Relaxed structures: P42/nmc HfO2(100) on P42/mnm GeO2(110)

3 cells of HfO2(100) on 3 of GeO2(110), with [011] along [1-10]; the film is strained by −0.1% and −2.5% in the plane and +0.9% along its normal. The learned potential PET-MAD placed the film on the substrate, for up to three pairs of terminations. DFT then relaxed up to 6 Å on each side of the interface, with the rest of the substrate held and the rest of the film rigid, and the same atoms of each slab alone.

The interface (36 Ge, 33 Hf and 138 O atoms), relaxed in r2SCAN+rVV10:
207
Lattice="0 6.2219 0 -8.6258 0 0 0 0 51.2" pbc="T T F"
O -5.753 0.003 6.572
O -2.878 0.003 6.572
O -0.003 0.003 6.572
Ge -7.191 6.22 7.647
Ge -4.315 6.22 7.647
Ge -1.44 6.22 7.647
O -7.189 1.957 7.671
O -4.314 1.957 7.671
O -1.438 1.957 7.671
O -7.19 4.259 7.662
O -4.315 4.259 7.662
O -1.44 4.259 7.662
Ge -5.752 3.109 7.957
Ge -2.877 3.109 7.957
Ge -0.002 3.109 7.957
O -5.75 6.217 9.013
O -2.875 6.217 9.013
O 0 6.217 9.013
O -5.751 3.111 9.754
O -2.876 3.111 9.754
O -0.001 3.111 9.754
O -7.189 1.223 10.938
O -4.313 1.223 10.938
O -1.438 1.223 10.938
O -7.188 4.997 10.943
O -4.313 4.997 10.943
O -1.438 4.997 10.943
Ge -5.751 6.221 10.885
Ge -2.876 6.221 10.885
Ge 0 6.221 10.885
Ge -7.188 3.11 10.994
Ge -4.313 3.11 10.994
Ge -1.438 3.11 10.994
O -5.751 3.111 12.15
O -2.875 3.111 12.15
O 0 3.111 12.15
O -5.751 0 12.841
O -2.875 0 12.841
O 0 0 12.841
Ge -7.188 0 14.051
Ge -4.313 0 14.051
Ge -1.438 0 14.051
O -7.188 1.901 14.051
O -4.313 1.901 14.051
O -1.438 1.901 14.051
Ge -5.751 3.111 14.051
Ge -2.875 3.111 14.051
Ge 0 3.111 14.051
O -7.188 4.321 14.051
O -4.313 4.321 14.051
O -1.438 4.321 14.051
O -5.751 0 15.261
O -2.875 0 15.261
O 0 0 15.261
O -5.751 3.111 15.952
O -2.875 3.111 15.952
O 0 3.111 15.952
Ge -5.751 0 17.162
Ge -2.875 0 17.162
Ge 0 0 17.162
O -7.188 1.21 17.162
O -4.313 1.21 17.162
O -1.438 1.21 17.162
Ge -7.188 3.111 17.162
Ge -4.313 3.111 17.162
Ge -1.438 3.111 17.162
O -7.188 5.012 17.162
O -4.313 5.012 17.162
O -1.438 5.012 17.162
O -5.751 3.111 18.372
O -2.875 3.111 18.372
O 0 3.111 18.372
O -5.751 0 19.063
O -2.875 0 19.063
O 0 0 19.063
Ge -7.152 6.218 20.242
Ge -1.459 6.22 20.231
Ge -4.331 0 20.329
O -7.177 1.9 20.276
O -4.326 1.898 20.284
O -1.44 1.899 20.282
Ge -8.618 3.111 20.257
Ge -5.75 3.114 20.312
Ge -2.887 3.115 20.274
O -7.178 4.319 20.26
O -4.327 4.326 20.266
O -1.437 4.321 20.267
O -8.597 6.21 21.395
O -5.775 6.213 21.543
O -2.883 6.203 21.504
O -8.59 3.137 22.138
O -2.921 3.142 22.144
O -5.757 3.138 22.248
Ge -0.005 0.015 23.157
O -1.369 1.22 23.254
Ge -1.463 3.111 23.282
O -1.385 5.047 23.33
Ge -2.834 0.031 23.435
O -4.327 1.199 23.419
Ge -7.21 3.159 23.431
Ge -4.301 3.087 23.54
O -7.232 5.057 23.515
Ge -5.763 0.008 23.597
O -7.274 1.206 23.552
O -4.333 5.006 23.602
O -0.118 3.21 24.544
O -2.748 3.06 24.567
O -5.839 2.99 24.708
O -2.583 0.12 25.202
O -5.811 0.1 25.494
Hf -6.576 1.889 26.504
Hf -0.969 3.44 26.465
Hf -3.914 6.012 26.52
O -0.198 1.554 26.581
O -7.492 3.779 26.61
O -4.522 1.764 26.842
O -2.882 4.188 26.822
O -0.495 4.842 28.133
O -4.86 4.936 28.147
O -2.867 0.335 28.214
O -7.215 0.54 28.184
Hf -3.848 3.07 28.225
O -1.75 2.61 28.35
Hf -6.897 4.744 28.258
Hf -0.819 0.75 28.379
O -6.086 2.765 28.399
O -4.308 1.909 30.025
O -0.021 1.9 30.002
O -3.033 4.068 30.024
Hf -3.747 6.003 30.04
Hf -6.568 1.678 30.102
Hf -0.959 3.873 30.059
O -7.433 4.124 30.078
O -1.45 6.034 30.174
O -5.788 6.075 30.242
O -7.506 0.547 31.892
O -3.203 0.544 31.893
Hf -0.932 0.73 31.893
O -6.078 2.618 31.893
O -1.755 2.621 31.892
Hf -3.808 2.804 31.893
O -4.63 4.695 31.892
O -0.328 4.691 31.893
Hf -6.683 4.878 31.893
Hf -6.653 1.754 33.691
O -4.377 1.936 33.69
O -0.078 1.935 33.69
Hf -0.902 3.828 33.691
O -7.253 4.01 33.69
O -2.953 4.01 33.69
Hf -3.777 5.902 33.691
O -5.829 6.083 33.69
O -1.502 6.084 33.69
O -7.506 0.547 35.487
O -3.203 0.544 35.487
Hf -0.932 0.73 35.487
O -6.078 2.618 35.487
O -1.755 2.621 35.487
Hf -3.808 2.804 35.487
O -4.63 4.695 35.487
O -0.328 4.691 35.487
Hf -6.683 4.878 35.487
Hf -6.653 1.754 37.285
O -4.377 1.936 37.285
O -0.078 1.935 37.284
Hf -0.902 3.828 37.285
O -7.253 4.01 37.285
O -2.953 4.01 37.284
Hf -3.777 5.902 37.285
O -5.829 6.083 37.284
O -1.502 6.084 37.285
O -7.506 0.547 39.081
O -3.203 0.544 39.082
Hf -0.932 0.73 39.082
O -6.078 2.618 39.082
O -1.755 2.621 39.081
Hf -3.808 2.804 39.082
O -4.63 4.695 39.081
O -0.328 4.691 39.082
Hf -6.683 4.878 39.082
Hf -6.666 1.708 40.779
O -0.051 1.962 40.788
Hf -0.915 3.782 40.779
O -2.926 4.036 40.788
Hf -3.791 5.856 40.779
O -5.801 6.11 40.788
O -4.378 1.978 40.931
O -7.254 4.052 40.931
O -1.503 6.126 40.931
O -7.657 0.321 42.739
O -3.349 0.352 42.708
O -6.224 2.426 42.708
O -1.907 2.395 42.739
O -4.782 4.469 42.739
O -0.474 4.5 42.708
Hf -1.144 0.405 42.975
Hf -4.019 2.478 42.975
Hf -6.894 4.553 42.975
Hf -6.915 1.401 44.288
Hf -1.165 3.475 44.288
Hf -4.04 5.549 44.288
O -4.748 1.417 44.551
O -0.382 1.511 44.618
O -7.623 3.49 44.551
O -3.257 3.585 44.618
O -1.873 5.564 44.551
O -6.132 5.659 44.618

The strained slab of P42/nmc HfO2(100) alone (33 Hf and 66 O atoms), relaxed in r2SCAN+rVV10:
99
Lattice="0 6.2219 0 -8.6258 0 0 0 0 32" pbc="T T F"
O -4.748 1.418 6.944
O -0.381 1.509 6.887
O -7.623 3.491 6.944
O -3.257 3.583 6.887
O -1.873 5.565 6.944
O -6.132 5.657 6.887
Hf -6.913 1.402 7.208
Hf -1.162 3.476 7.208
Hf -4.037 5.55 7.208
Hf -1.141 0.408 8.521
Hf -4.016 2.482 8.521
Hf -6.892 4.556 8.521
O -7.652 0.328 8.762
O -3.344 0.359 8.778
O -6.219 2.433 8.778
O -1.901 2.402 8.762
O -4.776 4.476 8.762
O -0.469 4.507 8.778
O -4.383 1.969 10.56
O -7.258 4.043 10.56
O -1.507 6.117 10.56
Hf -6.669 1.704 10.702
O -0.056 1.955 10.696
Hf -0.919 3.779 10.702
O -2.932 4.029 10.696
Hf -3.794 5.853 10.703
O -5.807 6.103 10.696
O -7.507 0.544 12.406
O -3.204 0.54 12.406
Hf -0.934 0.727 12.406
O -6.08 2.614 12.406
O -1.757 2.618 12.406
Hf -3.809 2.801 12.406
O -4.632 4.692 12.406
O -0.329 4.688 12.406
Hf -6.684 4.875 12.406
Hf -6.654 1.75 14.204
O -4.379 1.933 14.203
O -0.08 1.932 14.203
Hf -0.903 3.824 14.204
O -7.254 4.007 14.203
O -2.955 4.006 14.203
Hf -3.779 5.898 14.204
O -5.83 6.08 14.203
O -1.504 6.081 14.203
O -7.507 0.544 16
O -3.204 0.54 16
Hf -0.934 0.727 16
O -6.08 2.614 16
O -1.757 2.618 16
Hf -3.809 2.801 16
O -4.632 4.692 16
O -0.329 4.688 16
Hf -6.684 4.875 16
Hf -6.654 1.75 17.798
O -4.379 1.933 17.798
O -0.08 1.932 17.797
Hf -0.903 3.824 17.798
O -7.254 4.007 17.798
O -2.955 4.006 17.797
Hf -3.779 5.898 17.798
O -5.83 6.08 17.797
O -1.504 6.081 17.798
O -7.507 0.544 19.594
O -3.204 0.54 19.595
Hf -0.934 0.727 19.595
O -6.08 2.614 19.595
O -1.757 2.618 19.594
Hf -3.809 2.801 19.595
O -4.632 4.692 19.594
O -0.329 4.688 19.595
Hf -6.684 4.875 19.595
Hf -6.667 1.704 21.292
O -0.052 1.959 21.301
Hf -0.917 3.778 21.292
O -2.928 4.033 21.301
Hf -3.792 5.852 21.292
O -5.803 6.107 21.301
O -4.38 1.975 21.444
O -7.255 4.049 21.444
O -1.505 6.123 21.444
O -3.35 0.348 23.221
O -6.226 2.422 23.221
O -0.475 4.496 23.221
O -7.659 0.318 23.252
O -1.908 2.392 23.252
O -4.783 4.466 23.252
Hf -1.145 0.401 23.488
Hf -4.021 2.475 23.488
Hf -6.896 4.549 23.488
Hf -6.917 1.398 24.802
Hf -1.166 3.472 24.802
Hf -4.042 5.546 24.802
O -4.75 1.413 25.064
O -0.383 1.508 25.131
O -7.625 3.487 25.064
O -3.258 3.581 25.131
O -1.874 5.561 25.064
O -6.134 5.655 25.131
